Relaxed structures from a DFT study of the reaction Ga(CH3)3(g) → Ga(CH3)2* + CH3* (dissociative adsorption; Ga(CH3)2 goes to the P atom and CH3 to the In atom) at two bonded surface atoms (bare In and bare P) on clean InP(110)

They can include metastable forms, forms that only their symmetry keeps from distorting, and reference structures, such as a clean host or a free molecule. Many lattices were held, and may come from another functional. Learned potentials proposed many of the starting structures, and made any amorphous part.

A slab (3 C, 1 Ga, 21 H, 30 In and 30 P atoms), relaxed in r2SCAN+rVV10 with the first 24 atoms held:
85
Lattice="12.4857 0 0 0 11.7716 0 0 0 27.5" pbc="T T F"
H 0 1.01 6
H 4.162 1.01 6
H 8.324 1.01 6
H 0 6.896 6
H 4.162 6.896 6
H 8.324 6.896 6
H 2.081 3.589 6.261
H 6.243 3.589 6.261
H 10.405 3.589 6.261
H 2.081 9.475 6.261
H 6.243 9.475 6.261
H 10.405 9.475 6.261
In 0 0 7.429
In 4.162 0 7.429
In 8.324 0 7.429
P 2.081 4.414 7.429
P 6.243 4.414 7.429
P 10.405 4.414 7.429
In 0 5.886 7.429
In 4.162 5.886 7.429
In 8.324 5.886 7.429
P 2.081 10.3 7.429
P 6.243 10.3 7.429
P 10.405 10.3 7.429
P -0.001 1.392 9.532
P 4.161 1.39 9.533
P 8.324 1.392 9.532
In 2.08 2.867 9.481
In 6.242 2.866 9.479
In 10.404 2.868 9.482
P 0.002 7.274 9.534
P 4.161 7.27 9.536
P 8.325 7.273 9.535
In 2.083 8.749 9.481
In 6.242 8.745 9.475
In 10.405 8.75 9.48
P 2.085 4.311 11.597
P 6.245 4.301 11.597
P 10.406 4.308 11.598
In -0.001 5.793 11.587
In 4.17 5.791 11.594
In 8.323 5.79 11.587
P 2.079 10.189 11.598
P 6.248 10.178 11.594
P 10.401 10.189 11.595
In 4.17 11.66 11.571
In 8.321 11.674 11.577
In 12.482 11.672 11.576
P -0.001 1.398 13.657
P 4.192 1.372 13.658
P 8.326 1.393 13.657
In 2.114 2.82 13.7
P 4.161 7.272 13.667
P 8.32 7.273 13.678
P 12.483 7.293 13.664
In 6.249 2.878 13.757
In 10.401 2.873 13.75
In 6.238 8.749 13.754
In 2.091 8.755 13.754
In 10.397 8.757 13.751
In 8.298 5.381 15.345
In 12.439 5.422 15.346
In 4.173 11.271 15.337
In 8.331 11.282 15.324
In 12.483 11.284 15.318
In 4.176 5.499 15.468
P 2.048 4.142 15.886
P 6.228 4.124 15.98
P 10.384 4.141 15.98
P 2.078 10.05 15.976
P 6.256 10.033 15.982
P 10.409 10.036 15.978
H 3.946 7.794 16.865
H 0.757 7.27 17.168
H 5.148 6.712 17.64
C 4.088 6.974 17.576
Ga 2.572 5.612 18.013
C 0.864 6.613 18.043
H 12.483 5.948 18.131
H 3.864 7.44 18.55
H 4.058 3.75 18.931
H 0.834 7.284 18.91
C 3.178 4.276 19.308
H 2.394 3.543 19.509
H 3.449 4.762 20.251

A slab (3 C, 1 Ga, 21 H, 30 In and 30 P atoms), relaxed in r2SCAN+rVV10 with the first 24 atoms held:
85
Lattice="12.4857 0 0 0 11.7716 0 0 0 27.5" pbc="T T F"
H 0 1.01 6
H 4.162 1.01 6
H 8.324 1.01 6
H 0 6.896 6
H 4.162 6.896 6
H 8.324 6.896 6
H 2.081 3.589 6.261
H 6.243 3.589 6.261
H 10.405 3.589 6.261
H 2.081 9.475 6.261
H 6.243 9.475 6.261
H 10.405 9.475 6.261
In 0 0 7.429
In 4.162 0 7.429
In 8.324 0 7.429
P 2.081 4.414 7.429
P 6.243 4.414 7.429
P 10.405 4.414 7.429
In 0 5.886 7.429
In 4.162 5.886 7.429
In 8.324 5.886 7.429
P 2.081 10.3 7.429
P 6.243 10.3 7.429
P 10.405 10.3 7.429
P 4.162 1.385 9.536
P 8.323 1.395 9.529
P 12.484 1.389 9.535
In 2.083 2.859 9.468
In 6.24 2.865 9.477
In 10.403 2.867 9.481
P 0 7.285 9.527
P 4.162 7.262 9.547
P 8.322 7.272 9.538
In 2.094 8.75 9.482
In 6.237 8.744 9.475
In 10.398 8.751 9.478
P 2.082 4.318 11.567
P 6.242 4.303 11.59
P 10.399 4.306 11.599
In 4.174 5.794 11.624
In 8.314 5.794 11.596
In 12.477 5.787 11.563
P 2.081 10.184 11.603
P 6.253 10.185 11.591
P 10.391 10.198 11.588
In 4.17 11.66 11.579
In 8.315 11.69 11.581
In 12.484 11.665 11.578
In 2.113 2.819 13.643
P 12.479 7.312 13.626
P 0.001 1.391 13.669
P 4.186 1.371 13.669
P 8.293 1.414 13.662
In 10.393 2.852 13.736
P 4.178 7.233 13.706
P 8.31 7.261 13.696
In 6.217 8.748 13.74
In 10.376 8.755 13.73
In 6.211 2.933 13.774
In 2.131 8.732 13.75
In 12.341 5.467 15.298
In 12.479 11.239 15.293
In 8.314 11.287 15.309
In 8.289 5.363 15.371
In 4.166 11.275 15.366
P 2.118 4.41 15.651
In 4.35 5.867 15.874
P 6.224 4.136 16.002
P 10.389 4.118 15.993
P 2.072 10.021 15.968
P 6.253 10.028 15.976
P 10.391 10.03 15.959
H 4.199 1.86 16.983
H 2.876 0.77 17.545
Ga 2.098 3.177 17.601
C 3.406 1.715 17.723
C 4.038 6.966 17.722
H 3.089 7.503 17.679
H 4.846 7.686 17.867
H 4.029 6.264 18.559
H 3.856 1.657 18.717
H 12.341 3.361 18.759
C 0.86 3.714 19.011
H 0.816 4.803 19.079
H 1.141 3.304 19.984

A slab (3 C, 1 Ga, 21 H, 30 In and 30 P atoms), relaxed in r2SCAN+rVV10 with the first 24 atoms held:
85
Lattice="12.4857 0 0 0 11.7716 0 0 0 27.5" pbc="T T F"
H 0 1.01 6
H 4.162 1.01 6
H 8.324 1.01 6
H 0 6.896 6
H 4.162 6.896 6
H 8.324 6.896 6
H 2.081 3.589 6.261
H 6.243 3.589 6.261
H 10.405 3.589 6.261
H 2.081 9.475 6.261
H 6.243 9.475 6.261
H 10.405 9.475 6.261
In 0 0 7.429
In 4.162 0 7.429
In 8.324 0 7.429
P 2.081 4.414 7.429
P 6.243 4.414 7.429
P 10.405 4.414 7.429
In 0 5.886 7.429
In 4.162 5.886 7.429
In 8.324 5.886 7.429
P 2.081 10.3 7.429
P 6.243 10.3 7.429
P 10.405 10.3 7.429
P 0.001 1.39 9.531
P 4.163 1.385 9.535
P 8.325 1.388 9.537
In 2.084 2.861 9.475
In 6.243 2.862 9.477
In 10.405 2.865 9.482
P 4.165 7.279 9.531
P 8.325 7.273 9.534
P 12.484 7.278 9.532
In 2.081 8.751 9.481
In 6.247 8.752 9.482
In 10.402 8.754 9.483
P 2.086 4.318 11.582
P 6.252 4.301 11.598
P 10.404 4.305 11.6
In 4.179 5.792 11.576
In 8.327 5.797 11.59
In 12.482 5.791 11.577
P 2.08 10.185 11.596
P 6.248 10.186 11.602
P 10.401 10.191 11.599
In 4.164 11.662 11.581
In 8.323 11.678 11.592
In 12.484 11.667 11.574
P 4.168 1.367 13.658
P 8.327 1.39 13.685
P 12.483 1.368 13.651
In 2.082 2.824 13.679
In 6.236 2.854 13.743
In 10.416 2.858 13.744
P 0.004 7.298 13.652
P 4.168 7.298 13.652
P 8.33 7.297 13.669
In 2.087 8.786 13.773
In 6.247 8.782 13.779
In 10.413 8.785 13.772
In 4.248 5.44 15.323
In 8.325 5.405 15.317
In 12.401 5.441 15.324
In 8.335 11.279 15.368
In 0.011 11.356 15.463
In 4.173 11.353 15.468
P 2.082 4.253 15.832
P 6.264 4.136 15.986
P 10.387 4.136 15.988
P 2.09 10.03 15.976
P 6.254 10.041 16.007
P 10.416 10.041 16.001
H 0.084 1.795 16.519
H 4.105 1.8 16.543
C 0.442 1.594 17.538
C 3.729 1.596 17.554
H 0.768 0.554 17.677
H 3.4 0.555 17.682
Ga 2.084 2.735 17.837
H 4.552 1.786 18.247
H 12.093 1.79 18.215
C 2.072 4.004 19.346
H 2.966 4.633 19.344
H 1.194 4.654 19.306
H 2.044 3.461 20.296

A slab (3 C, 1 Ga, 21 H, 30 In and 30 P atoms), relaxed in r2SCAN+rVV10 with the first 24 atoms held:
85
Lattice="12.4857 0 0 0 11.7716 0 0 0 27.5" pbc="T T F"
H 0 1.01 6
H 4.162 1.01 6
H 8.324 1.01 6
H 0 6.896 6
H 4.162 6.896 6
H 8.324 6.896 6
H 2.081 3.589 6.261
H 6.243 3.589 6.261
H 10.405 3.589 6.261
H 2.081 9.475 6.261
H 6.243 9.475 6.261
H 10.405 9.475 6.261
In 0 0 7.429
In 4.162 0 7.429
In 8.324 0 7.429
P 2.081 4.414 7.429
P 6.243 4.414 7.429
P 10.405 4.414 7.429
In 0 5.886 7.429
In 4.162 5.886 7.429
In 8.324 5.886 7.429
P 2.081 10.3 7.429
P 6.243 10.3 7.429
P 10.405 10.3 7.429
P 0 1.39 9.529
P 4.163 1.387 9.537
P 8.326 1.389 9.536
In 2.082 2.861 9.476
In 6.244 2.861 9.477
In 10.407 2.865 9.48
P 4.164 7.277 9.53
P 8.323 7.273 9.535
P 12.484 7.281 9.53
In 2.082 8.753 9.481
In 6.245 8.753 9.481
In 10.399 8.755 9.485
P 2.081 4.316 11.587
P 6.25 4.295 11.601
P 10.402 4.305 11.599
In 4.178 5.784 11.569
In 8.324 5.795 11.589
In 12.477 5.793 11.573
P 2.079 10.188 11.593
P 6.245 10.194 11.598
P 10.399 10.194 11.601
In 4.16 11.669 11.588
In 8.322 11.682 11.593
In 12.482 11.67 11.575
P 4.167 7.3 13.632
P 12.483 7.303 13.646
P 4.154 1.369 13.676
P 8.32 1.393 13.688
P 12.473 1.354 13.654
In 2.063 2.826 13.685
In 10.417 2.853 13.74
P 8.327 7.301 13.665
In 6.227 2.854 13.754
In 2.083 8.783 13.763
In 6.243 8.784 13.765
In 10.408 8.794 13.778
In 8.319 5.409 15.312
In 4.249 5.458 15.313
In 12.396 5.454 15.322
In 8.317 11.279 15.367
In 4.144 11.32 15.456
In 12.474 11.361 15.505
P 2.082 4.277 15.838
P 6.257 4.148 15.99
P 10.383 4.144 15.979
P 2.073 9.999 15.975
P 6.238 10.034 16
P 10.391 10.036 16.015
H 1.161 1.221 16.431
H 4.087 1.809 16.628
H 12.142 1.987 17.123
C 0.618 1.518 17.335
C 3.767 1.722 17.676
H 3.503 0.684 17.921
Ga 2.095 2.818 17.888
H 0.557 0.71 18.069
H 4.621 2.016 18.291
H 0.839 4.573 19.284
C 1.791 4.047 19.392
H 2.591 4.789 19.46
H 1.766 3.49 20.333

A slab (3 C, 1 Ga, 21 H, 30 In and 30 P atoms), relaxed in r2SCAN+rVV10 with the first 24 atoms held:
85
Lattice="12.4857 0 0 0 11.7716 0 0 0 27.5" pbc="T T F"
H 0 1.01 6
H 4.162 1.01 6
H 8.324 1.01 6
H 0 6.896 6
H 4.162 6.896 6
H 8.324 6.896 6
H 2.081 3.589 6.261
H 6.243 3.589 6.261
H 10.405 3.589 6.261
H 2.081 9.475 6.261
H 6.243 9.475 6.261
H 10.405 9.475 6.261
In 0 0 7.429
In 4.162 0 7.429
In 8.324 0 7.429
P 2.081 4.414 7.429
P 6.243 4.414 7.429
P 10.405 4.414 7.429
In 0 5.886 7.429
In 4.162 5.886 7.429
In 8.324 5.886 7.429
P 2.081 10.3 7.429
P 6.243 10.3 7.429
P 10.405 10.3 7.429
P 4.16 1.39 9.532
P 8.323 1.39 9.533
P 12.484 1.392 9.533
In 2.08 2.867 9.481
In 6.242 2.864 9.479
In 10.403 2.868 9.483
P 0.001 7.276 9.533
P 4.161 7.271 9.535
P 8.325 7.273 9.536
In 6.242 8.745 9.475
In 2.082 8.751 9.482
In 10.404 8.751 9.481
P 2.082 4.314 11.593
P 6.243 4.301 11.596
P 10.403 4.307 11.599
In 4.169 5.793 11.592
In 8.32 5.79 11.588
In 12.482 5.793 11.583
P 2.078 10.19 11.599
P 6.246 10.176 11.596
P 10.4 10.19 11.597
In 4.169 11.661 11.568
In 8.318 11.672 11.579
In 12.481 11.674 11.578
P 4.186 1.377 13.653
P 8.319 1.392 13.659
P 12.481 1.401 13.658
In 2.107 2.826 13.698
P 4.155 7.269 13.669
P 8.317 7.272 13.68
P 12.48 7.289 13.662
In 6.245 2.881 13.758
In 10.395 2.871 13.751
In 6.233 8.746 13.757
In 2.086 8.754 13.755
In 10.396 8.755 13.752
In 8.292 5.38 15.349
In 12.436 5.417 15.34
In 4.17 11.275 15.329
In 8.328 11.28 15.324
In 12.479 11.286 15.318
In 4.16 5.491 15.465
P 2.04 4.131 15.896
P 6.218 4.128 15.984
P 10.379 4.14 15.981
P 6.25 10.035 15.981
P 10.407 10.036 15.978
P 2.077 10.053 15.974
H 3.993 7.786 16.845
H 0.703 7.336 17.066
C 4.064 6.987 17.59
H 5.104 6.665 17.697
Ga 2.501 5.692 17.999
C 0.799 6.706 17.961
H 12.409 6.055 18.07
H 3.838 7.506 18.537
H 0.77 7.408 18.803
H 3.908 3.828 19.039
C 3.008 4.365 19.347
H 2.206 3.641 19.5
H 3.215 4.861 20.301
